Relaxed structures from a DFT study of pyrrole adsorbed on Ir(111), with a quarter layer of O in fcc hollows (2×2)

They can include metastable forms and reference structures, such as a clean host or a free molecule. Learned potentials proposed many of the starting structures, and made any amorphous part.

A slab (C4H5Ir64NO4), relaxed in r2SCAN+rVV10 with the first 32 atoms held:
78
Lattice="10.8437 0 0 -5.4218 9.3909 0 0 0 29" pbc="T T F"
Ir 0 1.565 5
Ir 2.711 1.565 5
Ir 5.422 1.565 5
Ir 8.133 1.565 5
Ir -1.355 3.913 5
Ir 1.355 3.913 5
Ir 4.066 3.913 5
Ir 6.777 3.913 5
Ir -2.711 6.261 5
Ir 0 6.261 5
Ir 2.711 6.261 5
Ir 5.422 6.261 5
Ir -4.066 8.608 5
Ir -1.355 8.608 5
Ir 1.355 8.608 5
Ir 4.066 8.608 5
Ir 1.355 0.783 7.213
Ir 4.066 0.783 7.213
Ir 6.777 0.783 7.213
Ir 9.488 0.783 7.213
Ir 0 3.13 7.213
Ir 2.711 3.13 7.213
Ir 5.422 3.13 7.213
Ir 8.133 3.13 7.213
Ir -1.355 5.478 7.213
Ir 1.355 5.478 7.213
Ir 4.066 5.478 7.213
Ir 6.777 5.478 7.213
Ir -2.711 7.826 7.213
Ir 0 7.826 7.213
Ir 2.711 7.826 7.213
Ir 5.422 7.826 7.213
Ir 1.35 2.35 9.41
Ir 4.068 2.347 9.38
Ir 6.785 2.337 9.409
Ir -1.355 2.372 9.408
Ir -2.709 4.702 9.403
Ir -0.017 4.685 9.402
Ir 2.716 4.69 9.384
Ir 5.425 4.692 9.425
Ir -4.065 7.043 9.422
Ir -1.338 7.043 9.401
Ir 1.362 7.037 9.376
Ir 4.082 7.035 9.433
Ir -5.415 9.388 9.387
Ir -2.711 9.389 9.379
Ir 0.005 9.385 9.368
Ir 2.72 9.386 9.371
Ir 8.113 1.53 11.585
Ir 0.034 1.598 11.643
Ir 2.663 1.591 11.646
Ir 5.447 1.552 11.611
Ir 1.343 3.863 11.641
Ir 4.06 3.909 11.552
Ir 6.747 3.865 11.564
Ir 5.452 6.243 11.636
Ir -2.691 6.318 11.574
Ir 0.017 6.291 11.584
Ir 2.752 6.284 11.621
Ir -4.067 8.612 11.555
Ir -1.335 8.593 11.604
Ir 1.361 8.603 11.56
Ir 4.065 8.561 11.624
Ir -1.419 3.94 11.801
O 4.058 0.782 12.891
O 9.505 0.763 12.893
O 1.382 5.47 12.888
N 7.084 3.983 13.632
C 8.517 3.705 13.746
O 5.717 5.992 13.658
C -2.633 6.054 13.655
C -1.642 4.95 13.78
H 6.499 3.318 14.132
C 6.867 5.456 14.104
H -0.665 5.073 14.229
H -2.373 6.976 14.171
H 8.813 2.798 14.257
H 6.82 5.406 15.207

A slab (C4H5Ir64NO4), relaxed in r2SCAN+rVV10 with the first 32 atoms held:
78
Lattice="10.8437 0 0 -5.4218 9.3909 0 0 0 29" pbc="T T F"
Ir 0 1.565 5
Ir 2.711 1.565 5
Ir 5.422 1.565 5
Ir 8.133 1.565 5
Ir -1.355 3.913 5
Ir 1.355 3.913 5
Ir 4.066 3.913 5
Ir 6.777 3.913 5
Ir -2.711 6.261 5
Ir 0 6.261 5
Ir 2.711 6.261 5
Ir 5.422 6.261 5
Ir -4.066 8.608 5
Ir -1.355 8.608 5
Ir 1.355 8.608 5
Ir 4.066 8.608 5
Ir 1.355 0.783 7.213
Ir 4.066 0.783 7.213
Ir 6.777 0.783 7.213
Ir 9.488 0.783 7.213
Ir 0 3.13 7.213
Ir 2.711 3.13 7.213
Ir 5.422 3.13 7.213
Ir 8.133 3.13 7.213
Ir -1.355 5.478 7.213
Ir 1.355 5.478 7.213
Ir 4.066 5.478 7.213
Ir 6.777 5.478 7.213
Ir -2.711 7.826 7.213
Ir 0 7.826 7.213
Ir 2.711 7.826 7.213
Ir 5.422 7.826 7.213
Ir 1.354 2.346 9.407
Ir 4.067 2.348 9.383
Ir 6.785 2.341 9.415
Ir -1.356 2.365 9.402
Ir -2.706 4.705 9.404
Ir -0.015 4.687 9.394
Ir 2.716 4.689 9.38
Ir 5.431 4.691 9.424
Ir -4.057 7.036 9.436
Ir -1.344 7.044 9.41
Ir 1.357 7.037 9.377
Ir 4.078 7.036 9.428
Ir -5.414 9.384 9.385
Ir -2.713 9.384 9.38
Ir 0.004 9.388 9.367
Ir 2.717 9.388 9.37
Ir 8.101 1.537 11.601
Ir 0.033 1.593 11.634
Ir 2.656 1.589 11.645
Ir 5.448 1.559 11.619
Ir 1.343 3.858 11.636
Ir 4.061 3.904 11.552
Ir 6.763 3.871 11.575
Ir 5.411 6.237 11.614
Ir 0.018 6.3 11.578
Ir 2.734 6.281 11.609
Ir -4.077 8.614 11.558
Ir -1.328 8.604 11.6
Ir 1.362 8.606 11.561
Ir 4.058 8.571 11.62
Ir -1.417 3.904 11.661
Ir -2.69 6.332 11.699
O 4.051 0.792 12.894
O 9.5 0.776 12.895
O 1.374 5.455 12.887
N 7.205 4.133 13.616
C -2.143 4.209 13.624
O 5.43 5.817 13.623
C -1.87 5.651 13.732
C -3.06 6.409 13.821
H -0.888 6.008 14.014
C 6.626 5.492 14.145
H 6.855 3.343 14.151
H -3.076 7.414 14.225
H -1.673 3.539 14.345
H 6.515 5.37 15.235

A slab (C4H5Ir64NO4), relaxed in r2SCAN+rVV10 with the first 32 atoms held:
78
Lattice="10.8437 0 0 -5.4218 9.3909 0 0 0 29" pbc="T T F"
Ir 0 1.565 5
Ir 2.711 1.565 5
Ir 5.422 1.565 5
Ir 8.133 1.565 5
Ir -1.355 3.913 5
Ir 1.355 3.913 5
Ir 4.066 3.913 5
Ir 6.777 3.913 5
Ir -2.711 6.261 5
Ir 0 6.261 5
Ir 2.711 6.261 5
Ir 5.422 6.261 5
Ir -4.066 8.608 5
Ir -1.355 8.608 5
Ir 1.355 8.608 5
Ir 4.066 8.608 5
Ir 1.355 0.783 7.213
Ir 4.066 0.783 7.213
Ir 6.777 0.783 7.213
Ir 9.488 0.783 7.213
Ir 0 3.13 7.213
Ir 2.711 3.13 7.213
Ir 5.422 3.13 7.213
Ir 8.133 3.13 7.213
Ir -1.355 5.478 7.213
Ir 1.355 5.478 7.213
Ir 4.066 5.478 7.213
Ir 6.777 5.478 7.213
Ir -2.711 7.826 7.213
Ir 0 7.826 7.213
Ir 2.711 7.826 7.213
Ir 5.422 7.826 7.213
Ir 4.081 2.342 9.377
Ir 6.785 2.338 9.428
Ir 9.473 2.339 9.409
Ir 1.367 2.35 9.403
Ir -2.705 4.691 9.38
Ir 0.002 4.693 9.379
Ir 2.718 4.698 9.369
Ir 5.424 4.695 9.379
Ir -4.064 7.048 9.383
Ir -1.346 7.043 9.406
Ir 4.066 7.036 9.417
Ir 1.36 7.054 9.397
Ir -2.709 9.385 9.386
Ir 0.014 9.386 9.392
Ir 5.412 9.377 9.401
Ir 2.709 9.38 9.455
Ir 0.039 1.583 11.541
Ir 2.674 1.595 11.635
Ir 5.426 1.603 11.604
Ir 8.137 1.606 11.591
Ir -1.343 3.898 11.552
Ir 1.371 3.864 11.616
Ir 4.067 3.913 11.558
Ir 6.767 3.899 11.606
Ir 2.743 6.239 11.575
Ir -2.668 6.286 11.635
Ir -0.056 6.289 11.63
Ir 5.399 6.273 11.622
Ir -4.088 8.628 11.56
Ir -1.362 8.555 11.63
Ir 1.365 8.625 11.67
Ir 4.086 8.607 11.675
O 4.058 0.77 12.881
O 1.319 5.453 12.884
O 6.794 5.489 12.888
O 8.13 1.613 13.573
C 1.568 8.802 13.794
C 3.929 8.855 13.845
C 8.145 0.376 14.155
H 0.601 9.043 14.235
H 4.904 9.152 14.22
N 2.116 7.581 14.349
C 3.434 7.572 14.254
H 1.584 6.714 14.357
H 4.004 6.682 14.487
H 8.117 0.541 15.25

A slab (C4H5Ir64NO4), relaxed in rev-vdW-DF2 with the first 32 atoms held:
78
Lattice="10.9141 0 0 -5.4571 9.4519 0 0 0 29.1885" pbc="T T F"
Ir 0 1.575 5.033
Ir 2.729 1.575 5.033
Ir 5.457 1.575 5.033
Ir 8.186 1.575 5.033
Ir -1.364 3.938 5.033
Ir 1.364 3.938 5.033
Ir 4.092 3.938 5.033
Ir 6.821 3.938 5.033
Ir -2.729 6.302 5.033
Ir 0 6.302 5.033
Ir 2.729 6.302 5.033
Ir 5.457 6.302 5.033
Ir -4.092 8.664 5.033
Ir -1.364 8.664 5.033
Ir 1.364 8.664 5.033
Ir 4.092 8.664 5.033
Ir 1.364 0.788 7.26
Ir 4.092 0.788 7.26
Ir 6.821 0.788 7.26
Ir 9.55 0.788 7.26
Ir 0 3.15 7.26
Ir 2.729 3.15 7.26
Ir 5.457 3.15 7.26
Ir 8.186 3.15 7.26
Ir -1.364 5.514 7.26
Ir 1.364 5.514 7.26
Ir 4.092 5.514 7.26
Ir 6.821 5.514 7.26
Ir -2.729 7.877 7.26
Ir 0 7.877 7.26
Ir 2.729 7.877 7.26
Ir 5.457 7.877 7.26
Ir 4.094 2.362 9.441
Ir 2.732 4.721 9.444
Ir 1.371 7.083 9.437
Ir -2.729 9.45 9.44
Ir 0.004 9.447 9.431
Ir 2.737 9.447 9.434
Ir -5.452 9.45 9.447
Ir -1.364 2.388 9.47
Ir 1.359 2.365 9.476
Ir 6.829 2.353 9.473
Ir -2.728 4.733 9.465
Ir -0.018 4.716 9.464
Ir 5.46 4.724 9.485
Ir -4.093 7.088 9.481
Ir -1.347 7.09 9.465
Ir 4.108 7.081 9.498
Ir 4.085 3.935 11.627
Ir 6.788 3.89 11.639
Ir -2.709 6.359 11.649
Ir -4.094 8.669 11.629
Ir 1.369 8.659 11.634
Ir 8.166 1.538 11.656
Ir 0.032 1.607 11.714
Ir 2.683 1.6 11.718
Ir 5.478 1.562 11.682
Ir 1.351 3.892 11.713
Ir 0.018 6.332 11.656
Ir 2.765 6.323 11.693
Ir 5.487 6.285 11.714
Ir 4.091 8.62 11.697
Ir -1.345 8.651 11.677
Ir -1.429 3.967 11.87
O 4.084 0.788 12.979
O 9.568 0.77 12.981
O 1.39 5.504 12.977
N 7.134 4.011 13.715
O 5.759 6.032 13.746
C -2.65 6.089 13.739
C 8.573 3.733 13.825
C -1.655 4.983 13.86
H 6.545 3.341 14.222
C 6.916 5.491 14.189
H 8.872 2.822 14.346
H -0.673 5.109 14.318
H -2.389 7.018 14.258
H 6.868 5.442 15.3

A slab (C4H5Ir64NO4), relaxed in vdW-DF2 with the first 32 atoms held:
78
Lattice="11.2731 0 0 -5.6365 9.7628 0 0 0 30.1484" pbc="T T F"
Ir 0 1.627 5.198
Ir 2.818 1.627 5.198
Ir 5.637 1.627 5.198
Ir 8.455 1.627 5.198
Ir -1.409 4.068 5.198
Ir 1.409 4.068 5.198
Ir 4.227 4.068 5.198
Ir 7.045 4.068 5.198
Ir -2.818 6.509 5.198
Ir 0 6.509 5.198
Ir 2.818 6.509 5.198
Ir 5.637 6.509 5.198
Ir -4.227 8.949 5.198
Ir -1.409 8.949 5.198
Ir 1.409 8.949 5.198
Ir 4.227 8.949 5.198
Ir 1.409 0.814 7.499
Ir 4.227 0.814 7.499
Ir 7.045 0.814 7.499
Ir 9.864 0.814 7.499
Ir 0 3.254 7.499
Ir 2.818 3.254 7.499
Ir 5.637 3.254 7.499
Ir 8.455 3.254 7.499
Ir -1.409 5.695 7.499
Ir 1.409 5.695 7.499
Ir 4.227 5.695 7.499
Ir 7.045 5.695 7.499
Ir -2.818 8.136 7.499
Ir 0 8.136 7.499
Ir 2.818 8.136 7.499
Ir 5.637 8.136 7.499
Ir 2.817 0.001 9.742
Ir 4.224 2.438 9.742
Ir 2.823 4.876 9.747
Ir 1.415 7.314 9.737
Ir -5.631 9.76 9.749
Ir 0.005 9.756 9.729
Ir 2.828 9.758 9.732
Ir 1.395 2.447 9.782
Ir 7.051 2.434 9.777
Ir -1.411 2.47 9.778
Ir -2.816 4.89 9.767
Ir -0.019 4.873 9.767
Ir 5.642 4.878 9.792
Ir -4.223 7.32 9.788
Ir -1.395 7.322 9.766
Ir 4.244 7.312 9.809
Ir 8.388 1.596 12.042
Ir 7.001 4.002 12.021
Ir 4.219 4.057 11.997
Ir -2.797 6.581 12.047
Ir -0.018 6.573 12.042
Ir 1.422 8.935 12.008
Ir -4.223 8.955 12
Ir 5.7 1.619 12.084
Ir 0.057 1.686 12.127
Ir 2.713 1.684 12.135
Ir 1.381 3.98 12.125
Ir 5.669 6.492 12.101
Ir 2.906 6.552 12.109
Ir 4.23 8.85 12.112
Ir -1.378 8.89 12.079
Ir -1.497 4.098 12.278
O 4.204 0.821 13.303
O 9.877 0.793 13.315
O 1.431 5.686 13.305
N 7.372 4.163 14.174
O 5.968 6.221 14.193
C -2.777 6.28 14.202
C 8.82 3.919 14.32
C -1.791 5.173 14.363
C 7.13 5.694 14.649
H 6.796 3.5 14.693
H -2.518 7.209 14.703
H 9.136 3.014 14.821
H -0.803 5.307 14.779
H 7.077 5.636 15.749
